Relaxed surfaces of PtIrAlGeTe2 (P21/c)

Miller indices refer to the conventional cell with roughly a = 13.1 Å, b = 6.5 Å, c = 6.5 Å, beta = 116.9°. A slab's termination, or an adsorbate's site, needn't be the most stable one. Unless it was free, the lattice is the bulk crystal's, which may come from another functional.

A (100) slab (4 Al, 4 Ge, 4 Ir, 4 Pt and 8 Te atoms), relaxed in HSE06+D4 with the first 12 atoms held:
24
Lattice="6.4289 0 0 0 6.5172 0 0 0 24.2116" pbc="T T F"
Te 2.588 1.947 5.337
Te 5.831 5.129 5.665
Pt 3.213 4.131 6.728
Pt 0.219 0.911 6.813
Al 0.85 3.378 7.062
Al 2.367 6.418 7.074
Ge 5.422 0.263 8.773
Ge 4.183 3.522 8.871
Ir 6.34 2.491 9.2
Ir 3.28 5.744 9.23
Te 2.383 1.693 9.854
Te 0.769 4.966 9.875
Te 5.602 2.448 11.772
Te 4.01 5.723 11.795
Ir 3.105 1.671 12.39
Ir 0.038 4.922 12.419
Ge 2.19 3.889 12.734
Ge 0.967 0.626 12.844
Al 4.055 0.971 14.505
Al 5.517 4.023 14.529
Pt 6.19 6.477 14.809
Pt 3.166 3.246 14.858
Te 0.583 2.277 15.858
Te 3.735 5.457 16.188
